Relaxed structures: amorphous Zr55Si36Ta9 oxide

A learned potential made each cell by melting and quenching, and DFT then relaxed it at 0 K.

A cell of the glass, with its volume free (O65Si12Ta2Zr18), relaxed in r2SCAN+rVV10:
97
Lattice="10.9754 0 0 0 10.9754 0 0 0 10.9754" pbc="T T T"
Zr 8.998 7.225 0.048
O 0.636 2.462 0.324
O 8.515 2.521 0.5
O 10.762 6.18 0.59
Zr 4.976 1.379 0.774
O 5.525 10.48 0.795
O 10.067 8.647 0.909
Si 7.159 3.248 0.994
Si 6.943 9.762 0.981
Zr 9.903 1.196 1.116
O 8.269 10.723 1.144
Si 2.173 2.345 1.291
O 5.668 6.605 1.362
O 2.326 3.947 1.551
Zr 0.894 7.663 1.621
O 7.401 4.676 1.675
O 8.288 7.026 1.999
O 1.776 9.478 1.977
O 1.307 1.199 2.133
O 6.525 2.259 2.181
O 3.66 1.88 2.312
Si 6.937 6.142 2.283
O 6.885 9.166 2.523
O 10.457 10.703 2.61
O 1.705 6.203 2.722
Zr 9.044 9.176 2.798
Si 1.114 10.689 2.784
Si 2.213 4.708 2.983
O 9.615 2.558 3.119
O 10.634 7.907 3.303
O 1.093 3.779 3.71
O 3.638 4.477 3.778
O 6.527 6.116 3.815
O 8.225 0.05 3.855
Zr 7.742 1.908 3.961
Zr 4.345 2.435 4.178
Si 10.568 3.399 4.206
O 5.842 1.004 4.333
O 3.71 7.131 4.26
O 4.436 9.72 4.259
Zr 6.435 10.006 4.413
O 1.469 10.644 4.35
O 9.868 4.841 4.522
O 8.303 8.629 4.655
Zr 10.53 6.697 4.916
O 5.728 3.701 5.071
Zr 4.984 5.769 5.082
Si 3.821 8.492 5.077
O 2.948 2.006 5.375
O 10.824 2.409 5.461
O 1.309 6.335 5.643
O 7.868 2.364 5.838
O 10.846 9.007 5.781
Si 1.224 9.883 5.755
O 2.54 8.927 6.025
O 5.066 8.021 6.122
O 7.024 10.097 6.377
O 9.375 6.974 6.525
Zr 1.452 2.259 6.644
O 3.692 5.442 6.629
Zr 8.856 9.051 6.583
O 6.591 5.599 6.667
Ta 6.833 3.659 6.799
O 1.156 0.073 6.906
Si 2.123 5.632 6.857
O 1.413 4.201 7.101
O 4.492 10.588 7.585
Zr 5.77 9.074 7.651
O 8.341 4.128 7.831
O 9.531 10.567 7.832
O 5.555 3.144 7.998
Zr 8.277 6.086 7.999
O 7.557 8.134 7.976
O 3.122 1.951 8.121
O 1.903 6.611 8.196
Si 3.742 0.544 8.673
O 0.559 1.862 8.653
Ta 0.131 10.803 8.749
O 0.596 8.991 8.785
Zr 2.5 8.434 9.137
O 9.896 6.747 9.189
O 4.618 8.202 9.197
O 2.563 10.548 9.313
Zr 4.134 3.359 9.451
O 10.519 4.158 9.588
O 4.901 1.096 9.689
O 2.026 4.028 9.682
Si 0.69 3.053 9.766
O 4.513 5.285 9.772
Zr 0.65 5.809 9.772
O 7.421 6.116 9.919
Zr 5.6 6.769 10.393
O 10.521 0.178 10.492
O 1.977 7.452 10.737
O 7.21 8.571 10.883
O 3.141 2.044 10.97
O 5.857 3.14 10.959

A cell of the glass, with its volume free (O68Si11Ta4Zr18), relaxed in r2SCAN+rVV10:
101
Lattice="11.1883 0 0 0 11.1883 0 0 0 11.1883" pbc="T T T"
O 5.796 7.258 0.018
Ta 4.553 5.894 0.441
O 3.313 7.763 0.712
O 1.393 1.739 0.921
O 6.146 2.251 0.909
O 9.765 5.968 0.887
O 0.52 4.174 0.985
O 7.602 10.872 1.143
O 6.213 4.941 1.171
Si 9.379 7.527 1.305
O 1.68 9.671 1.304
O 8.807 3.541 1.361
Si 0.085 9.902 1.353
O 3.063 5.127 1.483
O 4.467 10.71 1.817
O 10.563 8.52 1.982
Zr 6.13 0.491 2.106
Ta 7.049 3.602 2.056
O 8.12 7.469 2.275
Zr 3.316 9.139 2.271
O 11.09 0.009 2.362
Si 0.896 1.303 2.394
Zr 10.472 4.538 2.43
O 4.78 6.427 2.539
Si 3.258 5.862 2.904
O 2.475 7.269 3.147
O 0.11 2.52 3.159
O 11.007 6.166 3.321
O 2.135 0.919 3.404
O 6.532 2.311 3.388
Zr 6.53 7.073 3.439
O 7.418 4.965 3.503
O 5.268 8.824 3.604
O 2.009 9.55 4.027
O 2.971 4.881 4.113
O 6.477 11.112 4.111
O 9.548 3.875 4.301
Zr 0.774 7.597 4.255
Si 1.965 11.056 4.634
O 7.576 8.674 4.68
Si 6.223 9.615 4.699
Si 8.232 4.647 4.926
O 8.892 1.25 4.952
Zr 10.533 2.212 5.15
O 5.977 6.47 5.176
O 0.412 0.156 5.262
O 10.582 8.82 5.29
Zr 6.978 1.668 5.425
O 8.799 6.034 5.51
O 1.259 6.358 5.644
O 3.003 0.068 5.828
O 7.419 3.615 5.838
O 3.139 2.931 5.872
Ta 2.239 4.713 5.923
O 0.565 3.606 6.11
O 5.72 9.625 6.21
Zr 8.763 7.829 6.279
Si 11.054 10.067 6.251
O 5.374 1.188 6.508
O 3.394 8.055 6.453
O 3.876 5.375 6.749
Zr 5.111 7.154 6.843
O 9.729 10.517 7.03
Ta 3.539 1.57 7.095
O 1.083 9.688 7.167
O 7.629 0.693 7.251
O 10.112 1.962 7.31
O 7.21 7.542 7.383
Si 9.167 0.694 7.775
Zr 2.98 9.422 7.777
O 1.793 1.702 7.894
O 1.838 4.739 7.893
O 9.988 7.804 7.887
Zr 5.979 10.596 8.126
Zr 0.54 3.196 8.338
O 3.973 11.133 8.272
O 4.447 2.807 8.445
O 5.085 8.713 8.486
O 5.401 6.074 8.626
Zr 3.707 4.742 8.763
O 10.543 4.994 9.13
O 7.414 9.457 9.301
O 9.152 0.544 9.359
Zr 6.759 7.464 9.458
O 2.461 8.76 9.538
Zr 10.262 6.964 9.59
O 7.665 3.274 9.719
O 6.135 0.64 9.753
O 8.306 6.054 9.778
Zr 5.882 2.532 10
O 1.981 3.402 9.992
O 3.151 6.219 10.123
O 10.757 2.726 10.264
O 4.737 4.286 10.55
Zr 9.147 4.282 10.46
Si 2.312 7.58 10.586
O 0.745 7.245 10.704
Zr 8.618 10.369 10.682
O 9.025 8.203 11.019
Si 0.954 2.998 11.156
O 10.566 10.288 11.171

A cell of the glass, with its volume free (O65Si12Ta2Zr18), relaxed in r2SCAN+rVV10:
97
Lattice="10.9482 0 0 0 10.9482 0 0 0 10.9482" pbc="T T T"
O 8.042 3.872 0.151
Zr 2.807 4.24 0.262
Ta 6.536 5.112 0.437
O 5.686 6.819 0.409
O 1.623 2.197 0.549
O 4.898 4.22 0.494
Si 6.161 8.344 0.535
Zr 10.828 6.647 0.593
O 10.942 0.114 0.722
Si 3.851 10.101 0.696
O 4.235 0.704 0.988
O 0.717 4.779 0.954
Zr 9.125 9.983 0.958
O 4.935 9.099 1.293
O 2.367 9.835 1.383
O 7.488 8.525 1.477
O 10.095 8.316 1.779
O 7.24 5.618 2.091
Zr 0.885 1.251 2.231
O 1.428 6.953 2.335
O 2.697 4.078 2.372
Si 4.283 1.161 2.55
O 4.971 2.62 2.649
O 9.995 5.855 2.663
O 9.011 10.781 2.711
Zr 8.425 7.067 2.813
Zr 0.776 4.925 2.989
Ta 1.666 8.677 3.022
O 2.733 1.389 3.1
O 4.809 5.245 3.19
O 0.677 10.465 3.179
O 0.015 2.846 3.301
Si 4.054 3.825 3.26
O 4.955 0.011 3.418
O 3.225 8.599 3.958
Zr 9.951 10.125 4.364
O 8.707 8.516 4.469
O 7.517 6.27 4.593
O 0.597 8.588 4.638
O 1.627 5.468 4.729
O 3.755 3.443 4.793
Zr 5.498 5.99 4.826
Si 10.551 2.495 4.926
O 5.76 8 4.871
O 9.886 1.041 5.01
Zr 4.734 9.778 5.018
O 9.529 3.642 5.442
O 2.427 10.774 5.391
Zr 2.928 1.761 5.602
O 1.048 2.481 5.617
O 4.852 0.81 6.011
O 6.736 10.151 5.997
Si 2.29 5.834 6.122
Zr 7.628 7.82 6.065
O 3.908 6.041 6.176
Zr 1.665 9.234 6.41
O 7.2 2.035 6.54
O 6.135 4.796 6.471
Si 6.337 0.671 6.665
Zr 8.023 3.94 6.695
O 1.66 7.176 6.801
O 3.834 9.23 6.798
O 10.611 9.832 6.8
O 8.4 6.022 6.929
O 1.927 4.777 7.318
O 3.054 2.258 7.509
O 6.098 7.619 7.493
O 8.805 8.289 7.876
O 8.652 0 8.127
Zr 5.239 5.811 8.102
Si 9.653 9.679 8.127
Si 2.705 3.641 8.174
O 6.138 0.228 8.322
Zr 4.864 9.029 8.532
O 1.65 9.085 8.453
O 8.981 4.168 8.568
O 3.915 7.267 8.789
O 3.995 4.329 8.855
Zr 8.881 6.369 8.907
Zr 1.801 7.08 9.01
Si 7.54 0.507 9.206
O 1.092 0.842 9.219
O 7.677 2.115 9.258
O 10.852 6.285 9.285
O 1.659 3.435 9.438
O 6.792 5.525 9.367
O 10.202 9.557 9.657
Si 8.747 3.161 9.856
O 6.286 8.882 9.969
Si 0.801 2.154 10.063
O 3.548 9.922 10.057
O 10.191 2.531 10.229
Zr 1.228 10.031 10.254
O 2.539 5.949 10.512
O 1.15 8.046 10.734
O 7.787 10.912 10.687
O 8.863 6.605 10.934

A cell of the glass, with its volume free (O66Si11Ta4Zr17), relaxed in r2SCAN+rVV10:
98
Lattice="10.9055 0 0 0 10.9055 0 0 0 10.9055" pbc="T T T"
Si 8.142 1.668 0.127
O 8.252 5.573 0.068
Si 0.784 7.686 0.105
Si 3.664 7.486 0.627
O 2.225 8.304 0.614
O 6.689 1.253 0.684
Si 6.036 10.666 0.738
O 3.496 3.2 0.771
O 0.892 4.382 0.939
O 3.426 5.875 0.923
O 4.468 0.084 1.014
O 8.17 7.913 1.201
Zr 0.07 1.044 1.336
O 9.095 2.22 1.313
O 0.112 6.866 1.339
O 6.089 5.161 1.51
O 2.101 0.818 1.727
O 10.397 10.071 1.829
Si 0.079 5.374 1.915
Ta 7.714 5.882 1.887
O 4.486 8.154 1.9
O 9.433 4.862 1.989
O 6.687 9.946 2.085
Zr 4.477 4.091 2.372
Si 7.594 8.695 2.516
O 0.105 2.503 2.879
Zr 3.746 0.679 2.963
O 4.94 2.269 2.955
Zr 9.033 3.146 3.318
O 7.059 7.306 3.253
Si 10.231 9.524 3.352
O 0.404 5.304 3.523
O 2.862 4.307 3.566
O 7.688 4.778 3.582
O 8.591 9.387 3.575
O 2.753 7.041 3.698
O 10.861 8.079 3.68
Ta 3.96 8.467 3.718
O 7.886 1.629 3.758
O 2.632 9.856 3.974
O 5.105 10.263 4
O 2.456 1.58 4.213
O 5.119 5.134 4.202
Zr 1.272 3.351 4.319
O 10.774 10.695 4.312
Zr 6.719 0.446 4.739
O 4.943 7.515 5.001
O 10.012 3.316 5.095
Zr 6.754 6.027 5.058
Zr 0.088 6.731 5.113
Zr 3.391 5.785 5.17
Zr 1.538 0.148 5.369
O 8.939 6.279 5.521
O 5.595 1.776 5.646
O 1.519 4.892 5.848
O 1.791 7.45 6.025
O 1.202 2.117 6.119
O 9.853 8.621 6.085
O 8.001 10.625 6.059
O 3.757 3.701 6.231
Si 5.245 3.123 6.44
O 6.397 4.33 6.382
Si 9.332 10.013 6.746
Zr 10.085 2.288 6.835
O 6.836 7.089 6.834
O 2.739 10.591 6.836
O 10.494 0.233 6.92
O 8.139 2.464 7.239
O 3.826 6.541 7.23
Zr 8.87 7.224 7.346
O 10.845 6.618 7.501
Zr 2.057 3.396 7.556
O 4.793 9.218 7.801
Ta 1.817 6.883 7.903
O 5.461 2.77 8.054
O 0.119 3.367 8.104
Si 3.337 9.855 8.141
O 8.851 9.335 8.174
Ta 7.153 3.581 8.33
O 8.453 5.209 8.348
Zr 5.3 7.392 8.28
O 2.404 5.117 8.526
O 2.306 8.603 8.493
O 6.149 5.299 9.205
O 2.698 2.827 9.343
O 7.649 7.497 9.271
O 3.399 10.871 9.367
Si 7.605 5.916 9.591
O 7.803 2.814 9.921
O 1.276 6.562 9.929
O 4.481 7.545 10.139
Zr 8.626 9.277 10.222
O 10.539 8.61 10.368
O 6.621 9.776 10.446
O 8.972 0.367 10.5
O 0.868 1.283 10.502
Zr 2.391 4.605 10.581
Zr 2.859 1.281 10.725

A cell of the glass, with its volume free (O65Si12Ta2Zr18), relaxed in r2SCAN+rVV10:
97
Lattice="10.5525 0 0 0 10.5525 0 0 0 10.5525" pbc="T T T"
O 2.838 4.188 0.017
O 5.655 8.289 0.106
O 6.028 0.803 0.769
Zr 8.899 9.503 0.818
Zr 1.853 0.325 0.889
Zr 9.74 2.278 0.856
O 8.039 3.424 0.905
O 9.097 5.918 1.056
O 3.577 6.949 1.242
O 3.208 1.703 1.416
O 8.635 0.678 1.524
O 5.234 4.099 1.583
Ta 3.474 3.511 1.744
O 0.154 3.893 1.674
Ta 5.043 7.914 1.814
Zr 7.1 4.622 2.077
Si 6.134 0.062 2.21
Si 10.066 5.216 2.244
O 1.894 9.311 2.171
O 7.093 9.252 2.166
O 0.448 1.256 2.291
O 6.407 6.68 2.364
O 4.706 9.801 2.406
O 9.528 8.45 2.607
O 2.499 4.619 2.882
O 0.526 6.312 2.858
O 8.889 4.939 3.351
Si 10.537 7.637 3.614
Si 2.413 8.961 3.64
O 6.275 0.789 3.673
O 4.017 2.752 3.74
Si 0.049 1.574 3.828
O 6.708 3.559 3.829
O 3.639 7.866 3.753
O 9.064 2.078 3.914
Zr 7.716 8.052 3.914
O 1.11 2.675 4.448
O 1.153 8.324 4.441
Si 5.222 3.491 4.506
O 5.847 8.461 4.493
O 2.867 10.317 4.454
O 9.443 7.168 4.72
O 4.543 4.926 4.835
O 0.283 0.41 4.911
Zr 2.354 4.309 4.86
O 6.999 6.314 4.979
Zr 4.848 10.128 4.997
O 8.162 9.599 5.126
Zr 7.606 1.755 5.211
Zr 4.798 6.905 5.444
Zr 8.685 5.329 5.466
O 5.692 2.684 5.851
O 0.522 5.089 5.896
Zr 1.795 1.216 5.99
O 2.731 6.223 5.962
O 6.362 0.303 6.317
O 2.774 3.025 6.412
O 8.294 3.466 6.373
O 3.782 0.552 6.527
O 4.399 8.634 6.604
Si 7.839 9.824 6.733
Si 1.427 6.01 6.931
O 8.572 0.81 7.016
O 8.772 6.374 7.141
O 5.444 6.178 7.295
O 0.626 7.299 7.516
O 6.993 8.619 7.467
O 9.351 9.15 7.49
O 1.365 10.261 7.458
Zr 4.938 1.861 7.617
O 0.578 2.124 7.567
Si 9.591 7.569 7.832
Zr 3.148 9.791 8.221
O 4.458 3.763 8.254
O 1.958 5.189 8.255
Zr 10.215 0.439 8.421
Zr 8.376 3.348 8.442
Si 5.416 5.022 8.484
Zr 5.498 7.923 8.61
O 3.249 1.519 8.719
Zr 2.06 3.096 8.784
O 6.924 4.581 8.771
O 3.41 7.786 8.768
O 6.572 1.83 8.902
O 5.22 10.254 8.863
O 9.733 4.63 9.3
O 9.269 7.36 9.449
O 9.129 1.846 9.48
O 4.953 5.989 9.684
Si 6.419 0.425 9.773
O 7.712 10.008 9.771
Zr 2.801 6.281 10.065
O 2.725 9.821 10.104
O 1.012 2 10.224
Si 9.898 6.003 10.157
O 10.512 10.115 10.324
O 0.862 6.382 10.514

A cell of the glass, with its volume free (O70Si12Ta4Zr18), relaxed in r2SCAN+rVV10:
104
Lattice="11.1632 0 0 0 11.1632 0 0 0 11.1632" pbc="T T T"
O 7.41 9.991 0.227
O 4.363 8.416 0.346
O 9.206 8.404 0.801
Si 1.601 6.306 0.852
O 8.805 5.484 0.98
O 6.726 7.142 1.044
Zr 4.788 6.39 1.148
Ta 6.744 0.665 1.236
O 8.215 1.874 1.204
O 10.445 3.325 1.277
O 2.638 10.453 1.29
Ta 1.267 3.263 1.613
Zr 10.122 6.818 1.745
O 1.838 5.001 1.84
O 0.914 7.466 1.764
O 2.748 2.172 1.919
O 5.64 10.209 1.854
Zr 7.266 8.832 2.081
O 5.679 1.668 2.393
O 5.111 4.934 2.389
Zr 3.872 9.346 2.373
O 3.42 7.186 2.518
O 7.957 10.823 2.751
Zr 9.381 3.529 3.168
O 8.884 7.869 3.177
O 10.317 5.455 3.268
Zr 3.95 1.625 3.428
O 0.61 3.017 3.353
O 7.575 4.097 3.401
O 5.928 8.303 3.56
O 9.764 1.46 3.734
O 3.831 10.803 3.75
Si 8.827 0.168 4.049
Si 3.073 6.974 4.125
Zr 5.731 4.545 4.22
O 3.033 8.56 4.449
O 9.694 9.988 4.426
O 1.782 6.119 4.539
O 4.167 3.278 4.611
Si 9.275 8.43 4.659
O 4.424 6.35 4.822
O 2.263 1.221 4.893
Zr 0.315 2.106 5.133
O 10.097 3.753 5.186
Zr 11.144 5.585 5.155
O 7.831 0.644 5.251
O 5.077 1.117 5.445
O 10.31 7.412 5.39
Zr 5.88 7.763 5.487
O 7.918 8.264 5.538
Zr 2.928 10.381 5.64
O 6.726 3.284 5.708
O 6.626 5.79 5.729
O 1.594 3.39 6.115
O 1.091 9.824 6.157
O 10.657 0.765 6.278
O 4.73 9.331 6.443
Ta 6.595 1.415 6.486
Zr 3.44 2.242 6.517
Si 11.026 10.502 6.961
Ta 7.328 4.539 7.111
O 9.691 9.585 7.051
O 3.157 0.408 7.182
O 0.393 5.145 7.195
O 3.412 4.585 7.332
O 8.694 5.834 7.383
Si 1.795 4.255 7.577
Zr 8.764 7.947 7.618
O 6.604 8.28 7.593
O 6.555 10.984 7.582
O 5.105 2.205 7.738
Si 5.685 9.63 7.781
O 7.545 2.723 7.963
O 1.995 2.685 8.338
O 5.984 4.886 8.331
O 0.317 10.925 8.469
O 10.465 7.538 8.642
O 3.86 7.46 8.953
O 1.803 5.112 9.073
Zr 10.939 5.775 9.122
Zr 3.868 5.514 9.19
O 4.986 9.729 9.226
Zr 5.866 2.774 9.531
O 9.361 4.716 9.719
O 8.032 7.789 9.737
Si 10.614 0.017 9.792
O 9.467 10.027 9.795
O 9.893 1.464 9.872
Si 2.503 2.449 9.889
O 3.897 3.343 10.009
Si 3.921 8.74 9.967
O 2.471 9.473 10.032
O 2.793 0.913 10.278
O 7.263 3.744 10.639
O 5.445 5.577 10.591
O 6.06 1.211 10.719
Zr 7.539 5.827 10.689
Si 8.533 9.073 10.655
O 1.315 2.997 10.842
Zr 9.191 2.986 10.899
Si 2.097 10.757 10.961
O 0.485 10.996 11.038
O 0.23 6.011 11.143
O 2.962 6.22 11.143
